Relaxed structures: Ti3Cu on amorphous SiO2

The learned potential PET-MAD made the oxide and the electrode by melting and quenching. DFT then relaxed the atoms toward forces of 0.1 eV/Å.

A periodic stack of oxide and electrode (Cu19O68Si34Ti56), relaxed in r2SCAN:
177
Lattice="10.5 0 0 0 10.5 0 0 0 24.8282" pbc="T T T"
Si 6.62 5.184 0.229
O 9.162 3.017 0.333
Si 3.853 6.293 0.441
O 7.908 0.159 0.848
O 3.025 4.931 0.777
O 5.39 6.027 0.789
Si 0.296 7.485 0.754
O 5.357 10.188 0.784
Si 3.979 0.584 0.904
O 0.674 5.913 0.899
O 9.179 7.583 0.857
O 7.801 5.308 1.327
O 2.775 10.079 1.254
O 0.971 3.288 1.426
O 3.372 7.472 1.415
Si 1.619 4.778 1.566
Si 9.942 2.806 1.737
Si 8.398 6.668 1.946
O 1.003 8.339 1.944
O 4.097 1.739 2.04
Si 2.576 8.711 2.061
O 9.784 1.25 2.225
Si 8.318 0.525 2.374
O 7.158 7.469 2.596
O 9.32 3.745 2.916
O 7.326 1.597 3.02
O 9.526 6.449 3.083
O 1.79 4.995 3.171
O 8.196 9.723 3.34
O 3.172 8.974 3.535
Si 4.291 2.091 3.643
Si 7.33 8.452 3.865
O 5.581 3.055 3.965
O 2.98 2.889 4.216
O 5.791 8.661 4.401
O 4.599 0.775 4.509
Si 6.809 2.055 4.53
Si 9.435 3.799 4.534
Si 1.875 4.021 4.476
Si 9.641 6.73 4.671
Si 4.149 8.552 4.732
O 0.452 3.279 4.804
O 0.664 7.15 5.027
O 8.341 7.727 4.964
O 8.174 2.954 5.127
O 3.55 7.099 5.235
O 9.287 5.252 5.311
O 2.129 5.025 5.752
Si 2.005 6.761 6.011
Ti 5.715 0.189 6.107
O 4.098 9.331 6.15
Ti 7.493 2.294 7.095
Ti 4.728 2.255 7.219
Cu 7.483 8.128 7.189
Cu 2.008 1.976 7.481
Ti 4.341 7.572 7.474
Cu 0.856 10.013 7.583
Cu 10.108 2.018 7.715
Cu 9.965 7.798 7.817
Ti 2.059 4.808 7.905
Ti 3.571 10.289 7.905
Ti 8.662 5.459 7.99
Ti 8.758 10.348 8.106
Ti 6.097 4.246 8.506
Ti 1.972 7.576 8.485
Ti 6.141 9.717 8.737
Cu 6.177 6.752 8.989
Ti 3.463 3.029 9.404
Cu 0.565 3.493 9.425
Ti 1.263 0.937 9.552
Ti 6.221 1.806 9.564
Ti 8.514 2.983 9.578
Ti 8.198 8.086 9.647
Ti 3.766 5.758 9.83
Ti 0.212 6.082 9.859
Ti 3.928 8.553 10.105
Ti 0.149 8.991 10.055
Cu 8.088 5.743 10.389
Ti 3.984 0.748 10.537
Ti 8.517 0.039 10.757
Cu 6.043 10.002 11.307
Cu 10.304 1.812 11.351
Ti 6.478 4.199 11.357
Ti 1.907 4.343 11.465
Ti 6.278 7.343 11.623
Ti 9.513 4.236 11.741
Cu 4.309 3.269 11.779
Ti 1.978 7.059 11.759
Ti 1.983 9.833 11.785
Cu 2.267 1.834 12.035
Ti 9.588 7.673 12.14
Ti 7.641 1.852 12.308
Ti 4.332 5.808 12.625
Ti 4.114 8.683 12.997
Ti 4.868 1.222 13.214
Ti 10.12 10.391 13.209
Cu 0.56 2.986 13.321
Ti 7.275 9.472 13.427
Ti 7.959 5.689 13.451
Ti 0.169 5.557 13.915
Ti 2.992 3.361 14.133
Ti 1.407 8.405 14.147
Ti 5.776 3.929 14.293
Ti 2.524 0.375 14.439
Ti 8.749 3.219 14.558
Ti 6.057 7.156 14.694
Ti 9.069 8.006 14.775
Cu 6.767 1.319 14.889
Ti 2.977 6.089 14.908
Cu 0.503 1.677 15.185
Ti 4.893 9.658 15.23
Cu 8.894 0.495 15.255
Ti 4.47 1.858 15.83
Ti 8.711 5.473 16.061
Cu 0.547 6.947 16.129
Ti 1.28 4.114 16.17
Ti 7.174 9.561 16.271
Cu 6.956 3.321 16.419
Ti 0.241 9.721 16.375
Ti 4.101 4.416 16.552
Ti 2.683 9.066 16.634
Cu 4.472 7.264 16.726
Ti 9.634 2.083 17.134
Ti 1.89 1.502 17.273
Ti 2.214 6.235 17.674
O 7.205 10.292 18.922
O 9.114 1.604 19.037
O 2.193 1.617 19.312
Si 0.374 1.853 19.391
O 6.441 7.467 19.443
O 4.529 2.671 19.647
O 1.639 5.831 19.678
Si 7.751 1.177 19.783
O 6.985 2.599 19.789
Si 6.837 8.976 19.877
O 0.248 3.426 20.088
O 5.695 4.996 20.084
Si 3.234 2.144 20.429
Si 5.74 3.406 20.416
O 0.29 0.87 20.736
Si 1.366 4.408 20.662
Si 6.372 6.349 20.677
O 8.093 8.767 20.944
O 5.907 9.674 21.048
O 2.618 3.496 21.097
Si 1.627 6.789 21.09
O 7.822 5.844 21.233
O 3.11 7.349 21.246
O 7.88 0.775 21.365
O 0.634 8.008 21.418
O 3.639 1.06 21.548
O 1.191 5.451 21.924
O 5.54 7.085 21.875
Si 7.326 9.84 21.941
O 5.555 3.22 22.03
Si 0.256 0.673 22.317
Si 4.135 7.671 22.459
Si 8.46 5.902 22.734
O 9.796 9.899 22.744
Si 10.333 8.355 22.804
O 1.659 0.103 22.876
Si 3.26 0.224 22.882
O 7.923 2.941 22.855
O 9.12 7.336 22.931
O 3.957 9.239 22.893
O 10.396 2.093 23.034
O 9.547 4.753 23.145
Si 6.408 2.808 23.341
O 7.092 9.494 23.495
Si 9.335 3.194 23.561
O 7.183 5.835 23.706
O 3.72 6.755 23.728
O 6.227 1.295 23.81
O 0.745 8.084 24.133
O 3.642 1.08 24.217
Si 6.65 0.016 24.693
O 6.117 3.7 24.663

A periodic stack of oxide and electrode (Cu19O68Si34Ti56), relaxed in r2SCAN:
177
Lattice="10.5 0 0 0 10.5 0 0 0 26.5908" pbc="T T T"
O 2.285 7.281 0.195
O 5.642 5.203 0.286
Si 3.491 8.307 0.533
Si 5.322 3.682 0.743
O 9.444 3.711 0.826
O 6.771 2.965 0.924
Si 6.102 6.635 0.886
Si 0.337 4.543 0.994
O 4.763 7.502 1.12
O 8.041 9.675 1.062
O 1.628 3.626 1.338
Si 8.222 3.037 1.671
O 3.081 9.363 1.659
O 2.796 1.411 2.024
O 8.693 1.542 2.026
O 4.285 3.643 2.006
O 0.121 5.635 2.167
O 6.963 6.336 2.232
Si 2.792 3 2.271
Si 8.26 0.029 2.403
Si 2.801 10.479 2.779
O 7.956 3.938 2.99
O 9.407 9.729 3.161
O 6.971 0.102 3.383
Si 7.538 5.428 3.453
O 1.405 10.157 3.491
Si 10.464 6.18 3.681
O 2.42 3.291 3.814
O 0.461 7.703 3.756
O 3.922 0.016 3.933
Si 0.177 9.267 4.014
O 8.88 6.088 4.089
O 4.834 7.525 4.289
O 6.293 5.265 4.501
O 0.948 5.328 4.649
Si 6.965 0.113 5.018
Si 2.205 4.37 4.983
Si 4.97 6.044 4.976
O 3.624 5.196 5.089
Si 4.148 0.362 5.505
O 8.358 0.723 5.524
O 6.716 9.05 5.509
O 5.673 0.949 5.554
O 10.373 9.518 5.575
Si 5.294 8.312 5.681
O 0.389 1.533 6.04
O 3.032 1.294 6.122
O 4.21 9.368 6.246
Si 9.777 0.374 6.278
O 1.898 3.631 6.397
O 5.295 6.807 6.471
Si 1.729 1.936 6.969
O 9.45 0.139 7.816
Cu 1.549 7.197 8.15
Ti 4.493 5.931 8.237
Ti 1.621 4.386 8.367
Cu 6.871 7.897 9.391
Ti 3.994 8.661 9.355
Ti 9.454 0.748 9.543
Cu 6.604 1.869 9.45
Cu 4.293 1.079 9.556
Ti 1.712 1.595 9.66
Cu 6.042 4.302 9.829
Ti 3.532 3.699 10.021
Ti 2.648 6.419 10.034
Ti 10.255 6.222 10.115
Ti 1.081 8.804 10.441
Ti 8.306 3.443 10.734
Ti 5.292 6.494 10.652
Cu 8.655 9.127 10.729
Ti 5.944 9.85 10.706
Cu 7.857 6.108 10.783
Ti 0.763 3.784 10.93
Cu 7.791 0.978 11.404
Ti 3.17 10.408 11.487
Ti 5.352 2.312 11.671
Ti 0.388 0.376 11.923
Ti 4.105 8.119 12.24
Ti 1.343 6.184 12.327
Ti 2.567 2.289 12.412
Ti 3.774 4.813 12.434
Ti 9.787 7.811 12.476
Ti 6.901 7.868 12.521
Ti 6.556 4.722 12.566
Ti 9.368 5.05 12.741
Cu 9.803 2.446 12.753
Ti 5.607 0.035 13.275
Ti 8.413 10.14 13.37
Ti 1.567 8.841 13.479
Ti 7.404 2.393 13.556
Ti 1.282 3.933 14.026
Ti 4.681 3.262 14.36
Ti 5.397 6.325 14.406
Ti 3.107 0.409 14.488
Cu 2.771 6.101 14.524
Ti 8.119 6.734 14.846
Cu 3.953 8.362 14.807
Ti 0.233 1.153 14.861
Ti 0.006 6.337 14.914
Ti 6.619 8.876 15.127
Cu 7.028 4.365 15.223
Ti 9.87 9.109 15.388
Ti 9.524 3.561 15.469
Cu 5.364 1.168 15.735
Ti 7.875 0.942 15.793
Ti 2.322 2.524 15.949
Ti 1.832 7.771 16.09
Cu 4.021 5.122 16.381
Ti 1.301 5.011 16.812
Ti 1.791 10.41 16.878
Ti 6.306 6.504 17.034
Ti 4.652 9.485 16.955
Cu 8.663 5.135 17.06
Ti 5.874 3.337 17.276
Cu 7.644 9.033 17.327
Ti 9.523 7.381 17.398
Cu 9.549 0.141 17.459
Ti 0.574 2.181 17.843
Cu 8.407 2.674 17.754
Ti 3.834 1.519 17.858
Ti 3.488 7.263 18.116
Cu 3.125 3.854 18.203
Ti 6.451 0.646 18.327
Ti 5.992 8.05 19.029
Ti 7.362 4.776 19.141
Ti 4.923 5.244 19.111
O 10.326 7.34 19.273
Ti 3.751 9.938 19.366
O 2.39 8.335 19.544
O 1.13 2.305 19.931
Ti 5.327 2.572 19.996
O 0.251 4.786 20.017
Si 0.959 8.199 20.206
Si 10.179 6.203 20.463
Si 2.395 1.213 20.65
O 0.156 9.503 20.656
Si 0.37 3.404 20.85
O 8.638 6.06 20.997
O 9.339 3.027 21.156
O 0.755 7.026 21.39
O 3.338 2.428 21.496
O 6.852 2.582 21.651
O 9.018 0.569 21.974
O 1.265 0.873 22.006
Si 8.426 2.045 22.032
Si 0.013 10.365 22.016
O 6.563 7.404 22.072
O 1.129 3.685 22.246
O 3.748 7.561 22.246
O 3.417 4.928 22.419
Si 7.823 6.424 22.388
Si 2.702 3.481 22.563
O 7.261 5.034 22.984
Si 5.234 7.747 22.95
Si 6.88 3.48 23.105
Si 3.434 6.288 23.274
O 10.437 9.358 23.283
O 8.866 7.162 23.363
O 8.211 2.63 23.563
O 5.43 9.19 23.606
O 5.536 3.245 23.903
O 4.891 6.54 24.038
O 2.94 2.973 24.082
Si 9.621 8.332 24.221
O 2.19 6.359 24.279
O 4.448 0.883 24.532
Si 4.345 2.47 24.691
Si 4.946 9.926 24.965
O 8.516 9.141 25.074
O 0.149 7.663 25.257
Si 1.341 6.651 25.632
O 3.799 9.079 25.721
O 6.214 10.027 25.946
O 4.476 2.888 26.221
O 0.676 5.293 26.193
Si 7.468 9.069 26.296
O 7.039 7.505 26.475

A periodic stack of oxide and electrode (Cu19O68Si34Ti56), relaxed in r2SCAN:
177
Lattice="10.5 0 0 0 10.5 0 0 0 27.4659" pbc="T T T"
O 5.17 2.155 0.193
O 8.236 9.164 0.747
Si 9.588 8.268 0.957
O 2.906 1.042 1.069
Si 6.736 9.627 1.145
O 9.72 6.739 1.581
Si 5.767 2.047 1.686
O 6.598 0.651 1.789
O 6.391 3.498 2.224
O 6.361 8.458 2.181
O 10.397 8.984 2.152
O 0.718 0.796 2.39
O 1.834 6.624 2.438
Si 2.262 1.28 2.536
O 4.068 5.078 2.51
O 4.458 2.319 2.7
Si 0.25 6.31 2.789
O 0.137 4.713 3.046
O 1.912 2.783 3.093
Si 4.981 3.852 3.056
Si 3.235 6.317 3.199
Si 10.418 10.182 3.211
O 4.23 7.591 3.31
O 8.932 0.232 3.642
O 2.976 0.278 3.612
Si 5.761 8.042 3.582
Si 0.655 3.441 3.897
O 10.359 7.012 4.21
O 9.817 2.59 4.253
O 6.581 6.863 4.364
O 5.997 9.333 4.549
O 5.113 4.104 4.633
O 0.628 9.813 4.611
O 2.867 5.95 4.73
Si 8.882 1.382 4.796
Si 3.341 0.347 5.185
O 4.609 1.372 5.228
O 7.342 1.772 5.154
O 1.353 3.834 5.318
Si 10.178 7.016 5.819
Si 2.118 5.124 5.887
Si 6.996 6.715 5.939
O 3.907 9.459 5.908
Si 5.984 1.598 6.041
O 2.064 0.802 6.074
O 8.601 6.588 6.085
Si 5.519 9.334 6.102
O 9.613 0.786 6.153
Si 5.1 4.311 6.231
Si 0.481 10.183 6.236
O 0.897 6.071 6.454
O 10.372 8.467 6.529
O 6.175 5.467 6.551
O 3.507 4.604 6.77
O 6.254 8.005 6.755
O 6.088 0.17 6.893
O 5.699 2.95 6.881
Ti 1.873 0.699 8.185
Ti 9.884 1.46 8.263
Ti 0.597 8.89 8.52
Cu 8.472 9.88 8.771
Ti 3.351 4.194 8.997
Cu 9.743 3.922 9.144
Cu 0.613 5.955 9.091
Ti 6.363 7.793 9.097
Ti 5.633 10.482 9.312
Cu 1.288 2.731 9.64
Ti 7.606 5.092 9.621
Ti 3.146 6.97 9.583
Ti 9.017 7.383 9.713
Ti 7.81 1.991 9.836
Cu 5.652 3.318 10.077
Ti 3.73 1.642 10.151
Ti 2.733 9.568 10.199
Ti 0.151 0.031 10.667
Ti 5.196 5.774 10.699
Cu 1.912 4.95 10.877
Ti 7.682 9.62 10.918
Ti 0.785 7.781 11.068
Ti 4.985 8.549 11.309
Ti 9.857 5.332 11.392
Ti 9.696 2.524 11.479
Ti 6.152 1.381 11.858
Ti 7.495 6.775 11.94
Ti 3.857 3.646 12.039
Ti 1.704 2.042 12.052
Ti 7.421 3.973 12.222
Ti 3.072 6.785 12.368
Ti 3.965 0.392 12.687
Cu 8.423 0.844 12.768
Ti 9.429 8.612 13.032
Ti 1.824 9.331 13.093
Cu 1.421 4.452 13.182
Cu 5.372 5.619 13.173
Cu 6.746 9.521 13.268
Cu 0.82 6.814 13.61
Cu 0.16 0.551 13.712
Cu 5.361 3.143 13.835
Ti 9.085 5.565 14.049
Ti 10.238 2.948 14.156
Ti 4.969 7.919 14.212
Ti 2.676 2.134 14.496
Cu 7.759 2.664 14.495
Cu 7.585 7.706 14.651
Ti 5.868 0.86 14.775
Ti 3.367 5.193 14.793
Cu 3.666 9.939 14.987
Ti 6.702 5.056 15.227
Ti 8.57 10.47 15.225
Ti 2.397 7.586 15.517
Ti 10.167 8.189 15.701
Ti 0.661 5.117 15.806
Ti 1.274 10.425 16.087
Ti 4.788 3.479 16.283
Ti 6.342 9.263 16.442
Ti 8.725 4.051 16.566
Ti 5.038 6.57 16.65
Ti 10.063 1.956 16.679
Ti 2.09 2.981 16.84
Ti 8.083 6.749 16.901
Ti 3.919 0.877 16.98
Ti 6.911 1.819 16.956
Cu 3.864 8.8 17.158
Ti 2.737 5.54 17.527
Cu 0.042 6.589 17.723
Ti 9.683 9.864 17.845
Ti 6.547 4.467 18.058
Ti 1.545 8.473 18.062
Ti 0.168 4.044 18.466
Cu 3.934 3.236 18.558
Ti 1.027 1.286 18.676
Ti 8.643 1.971 18.98
Si 0.446 9.639 20.205
O 8.191 0.765 20.393
O 1.878 8.843 20.617
O 1.06 0.732 20.689
O 7.206 8.804 20.85
O 3.163 6.704 21.245
O 9.786 9.352 21.331
Si 8.267 9.981 21.338
O 5.753 6.482 21.43
O 4.569 8.858 21.392
Si 3.04 8.29 21.589
Si 6.006 8.104 21.673
O 1.635 2.996 21.833
Si 1.137 1.481 22.117
O 3.861 4.401 22.098
Si 4.344 5.948 22.07
Si 2.438 4.021 22.805
O 7.914 10.308 22.9
O 10.289 1.367 23.067
O 2.02 0.648 23.244
O 1.501 5.311 23.204
O 6.412 8.232 23.25
O 2.697 8.407 23.189
O 4.355 6.454 23.625
Si 7.265 9.363 24.031
O 2.728 3.26 24.2
Si 0.707 0.656 24.266
Si 3.45 7.573 24.379
Si 1.131 5.884 24.704
O 10.398 6.95 24.681
O 0.292 9.706 24.825
O 8.402 8.667 24.968
O 6.243 10.22 24.956
O 2.377 6.754 25.276
Si 9.955 8.391 25.331
O 0.886 1.771 25.444
O 4.273 8.516 25.387
Si 1.792 3.133 25.519
O 0.937 4.529 25.622
Si 5.024 9.828 25.945
O 3.913 0.507 26.123
O 2.808 2.919 26.751
O 10.209 8.249 26.932
Si 3.674 1.652 27.249
O 5.696 9.53 27.391
